Relaxed structures: P63/mmc PtSb(10-11) on P63/mmc YCuO2(10-10)

3 cells of PtSb(10-11) on 2 of YCuO2(10-10), with [11-2-3] along [1-210]; the film is strained by +2.1% and −4.9% in the plane and +1.7% along its normal. The learned potential PET-MAD placed the film on the substrate, for up to three pairs of terminations. DFT then relaxed up to 6 Å on each side of the interface, with the rest of the substrate held and the rest of the film rigid, and the same atoms of each slab alone.

The strained slab of P63/mmc PtSb(10-11) alone (24 Pt and 24 Sb atoms), relaxed in r2SCAN+rVV10:
48
Lattice="-7.0377 0 0 -3.5188 -11.3472 0 0 0 24" pbc="T T F"
Pt -3.869 -9.599 6.701
Pt -5.042 -5.816 6.701
Pt -6.215 -2.034 6.701
Sb -8.514 -8.943 7.271
Sb -2.649 -5.16 7.271
Sb -3.823 -1.378 7.271
Pt -6.301 -10.345 7.849
Pt -7.473 -6.563 7.849
Pt -1.609 -2.781 7.849
Sb -5.123 -7.911 8.145
Sb -6.296 -4.128 8.145
Sb -0.431 -0.346 8.145
Pt -8.567 -10.951 9.323
Pt -2.702 -7.169 9.323
Pt -3.875 -3.386 9.323
Sb -6.179 -10.284 10.551
Sb -7.352 -6.502 10.551
Sb -1.487 -2.719 10.551
Pt -4.944 -7.853 10.899
Pt -6.117 -4.07 10.899
Pt -0.252 -0.288 10.899
Sb -9.608 -9.205 11.134
Sb -3.743 -5.422 11.134
Sb -4.916 -1.64 11.135
Pt -7.212 -8.512 12.375
Pt -8.385 -4.73 12.375
Pt -2.52 -0.947 12.375
Sb -4.817 -7.817 13.643
Sb -5.99 -4.035 13.643
Sb -0.125 -0.253 13.643
Pt -9.461 -9.175 13.959
Pt -3.596 -5.393 13.959
Pt -4.769 -1.611 13.959
Sb -7.08 -10.534 14.157
Sb -8.253 -6.752 14.157
Sb -2.388 -2.969 14.157
Pt -4.723 -9.848 15.451
Pt -5.896 -6.066 15.451
Pt -7.069 -2.283 15.451
Pt -7.123 -10.572 16.747
Pt -8.296 -6.789 16.747
Pt -2.432 -3.007 16.747
Sb -9.392 -9.195 16.751
Sb -3.527 -5.413 16.751
Sb -4.7 -1.63 16.751
Sb -5.952 -8.143 17.277
Sb -7.125 -4.36 17.277
Sb -1.26 -0.578 17.277

The interface (24 Cu, 48 O, 24 Pt, 24 Sb and 24 Y atoms), relaxed in r2SCAN+rVV10:
144
Lattice="-7.0377 0 0 -3.5188 -11.3472 0 0 0 43.2" pbc="T T F"
O -7.034 -10.315 6.846
O -3.515 -10.315 6.846
O -7.042 -6.711 6.85
O -3.523 -6.711 6.85
Cu -7.033 -8.512 6.88
Cu -3.514 -8.512 6.88
Y -8.794 -11.166 7.774
Y -5.275 -11.166 7.774
Y -8.801 -5.856 7.774
Y -5.283 -5.856 7.774
O -7.04 -4.644 8.746
O -3.521 -4.644 8.746
O -7.033 -1.031 8.747
O -3.514 -1.031 8.747
Cu -7.036 -2.837 8.838
Cu -3.517 -2.837 8.838
O -8.796 -10.32 9.808
O -5.277 -10.32 9.808
Cu -8.797 -8.51 9.798
Cu -5.278 -8.51 9.798
O -8.798 -6.701 9.809
O -5.279 -6.701 9.809
Y -7.039 -5.634 10.794
Y -3.52 -5.634 10.794
Y -7.037 -0.038 10.793
Y -3.518 -0.038 10.793
O -5.278 -4.649 11.813
O -1.759 -4.649 11.813
Cu -5.278 -2.837 11.813
Cu -1.759 -2.837 11.813
O -5.278 -1.024 11.813
O -1.759 -1.024 11.813
O -7.038 -10.323 12.829
O -3.519 -10.323 12.829
Cu -7.038 -8.51 12.829
Cu -3.519 -8.51 12.829
O -7.038 -6.698 12.829
O -3.519 -6.698 12.829
Y -5.278 -5.674 13.845
Y -1.759 -5.674 13.845
Y -5.278 0 13.845
Y -1.759 0 13.845
O -7.038 -4.649 14.86
O -3.519 -4.649 14.86
Cu -7.038 -2.837 14.86
Cu -3.519 -2.837 14.86
O -7.038 -1.024 14.86
O -3.519 -1.024 14.86
O -8.797 -10.323 15.876
O -5.278 -10.323 15.876
Cu -8.797 -8.51 15.876
Cu -5.278 -8.51 15.876
O -8.797 -6.698 15.876
O -5.278 -6.698 15.876
Y -7.038 -5.674 16.892
Y -3.519 -5.674 16.892
Y -3.519 0 16.892
Y 0 0 16.892
O -5.278 -4.649 17.908
O -1.759 -4.649 17.908
Cu -5.278 -2.837 17.908
Cu -1.759 -2.837 17.908
O -5.278 -1.024 17.908
O -1.759 -1.024 17.908
O -7.038 -10.304 18.911
O -3.507 -10.304 18.912
Cu -7.049 -8.497 18.934
Cu -3.5 -8.495 18.945
O -7.045 -6.685 18.94
O -3.508 -6.683 18.942
Y -5.266 -11.318 19.933
Y -5.282 -5.668 19.936
Y -1.75 -5.638 19.944
Y -5.276 -0.009 19.93
O -3.498 -1.013 20.919
O -3.53 -4.628 20.972
Cu -3.506 -2.82 20.964
O -7.041 -1.038 20.951
O -7.016 -4.69 21.057
Cu -7.045 -2.862 21.059
O -8.785 -10.308 21.913
O -5.263 -10.28 21.942
Cu -8.833 -8.525 21.85
Cu -5.232 -8.496 21.898
O -8.85 -6.736 21.938
O -5.233 -6.7 21.96
Y -3.51 -5.616 22.946
Y -3.507 -0.053 22.942
Y -7.059 -5.861 23.005
Y -7.008 -0.024 22.963
O -5.277 -1.199 23.542
O -1.725 -1.096 23.6
O -1.687 -4.653 23.674
Cu -1.647 -2.879 23.71
Cu -5.249 -2.957 23.864
O -5.315 -4.793 24.112
Sb -8.059 -9.897 25.766
Sb -2.328 -6.377 25.883
Sb -3.436 -2.384 25.927
Pt -6.911 -7.415 26.087
Sb -4.649 -8.872 26.166
Pt -5.761 -11.272 26.3
Sb -5.799 -5.084 26.255
Pt -8.082 -3.791 26.304
Sb -7.047 -1.364 26.483
Pt -3.517 -4.549 27.552
Pt -4.684 -0.678 27.631
Pt -9.269 -8.352 27.701
Sb -6.912 -7.587 28.823
Sb -8.145 -3.851 28.906
Sb -2.301 -0.026 28.914
Pt -4.629 -8.983 29.009
Pt -5.727 -5.178 29.225
Pt -6.964 -1.424 29.199
Sb -3.354 -6.574 29.429
Sb -4.534 -2.757 29.401
Sb -9.264 -10.335 29.5
Pt -6.802 -9.575 30.716
Pt -7.977 -5.853 30.703
Pt -2.164 -2.07 30.702
Sb -4.422 -8.915 31.953
Sb -5.595 -5.133 31.953
Sb -6.768 -1.35 31.953
Pt -9.086 -10.274 32.224
Pt -3.221 -6.491 32.224
Pt -4.394 -2.709 32.224
Sb -7.838 -7.843 32.518
Sb -1.974 -4.06 32.518
Sb -3.147 -0.278 32.518
Pt -4.291 -10.938 33.808
Pt -5.464 -7.156 33.808
Pt -6.637 -3.374 33.808
Sb -8.868 -10.225 34.943
Sb -3.003 -6.443 34.943
Sb -4.176 -2.661 34.943
Pt -7.713 -7.806 35.253
Pt -1.848 -4.024 35.253
Pt -3.021 -0.242 35.253
Sb -5.481 -9.2 35.774
Sb -6.654 -5.417 35.774
Sb -0.79 -1.635 35.774
Pt -3.112 -8.547 36.389
Pt -4.285 -4.764 36.389
Pt -5.458 -0.982 36.389

The strained slab of P63/mmc PtSb(10-11) alone (24 Pt and 24 Sb atoms), relaxed in r2SCAN+rVV10:
48
Lattice="-7.0377 0 0 -3.5188 -11.3472 0 0 0 24" pbc="T T F"
Sb -7.954 -9.977 6.73
Sb -2.088 -6.195 6.73
Sb -3.26 -2.412 6.73
Sb -4.551 -8.937 7.165
Sb -5.725 -5.155 7.166
Sb -6.899 -1.373 7.169
Pt -5.639 -11.341 7.312
Pt -6.811 -7.561 7.312
Pt -7.984 -3.779 7.311
Pt -9.276 -8.301 8.517
Pt -3.411 -4.518 8.516
Pt -4.584 -0.737 8.516
Pt -4.616 -8.999 9.924
Sb -6.98 -7.639 9.883
Pt -5.788 -5.217 9.925
Sb -8.152 -3.856 9.883
Pt -6.961 -1.434 9.927
Sb -2.288 -0.074 9.883
Sb -9.255 -10.355 10.328
Sb -3.39 -6.573 10.328
Sb -4.563 -2.791 10.328
Pt -6.778 -9.634 11.663
Pt -7.951 -5.851 11.663
Pt -2.087 -2.069 11.663
Sb -4.406 -8.944 12.851
Sb -5.579 -5.162 12.851
Sb -6.752 -1.379 12.851
Pt -9.07 -10.302 13.122
Pt -3.205 -6.52 13.122
Pt -4.378 -2.737 13.122
Sb -7.822 -7.871 13.416
Sb -1.957 -4.089 13.416
Sb -3.13 -0.306 13.416
Pt -4.275 -10.967 14.706
Pt -5.448 -7.185 14.706
Pt -6.621 -3.402 14.706
Sb -8.852 -10.254 15.841
Sb -2.987 -6.472 15.841
Sb -4.16 -2.689 15.841
Pt -7.697 -7.835 16.151
Pt -1.832 -4.053 16.151
Pt -3.005 -0.27 16.151
Sb -5.465 -9.228 16.672
Sb -6.638 -5.446 16.672
Sb -0.773 -1.663 16.672
Pt -3.096 -8.576 17.287
Pt -4.269 -4.793 17.287
Pt -5.442 -1.011 17.287
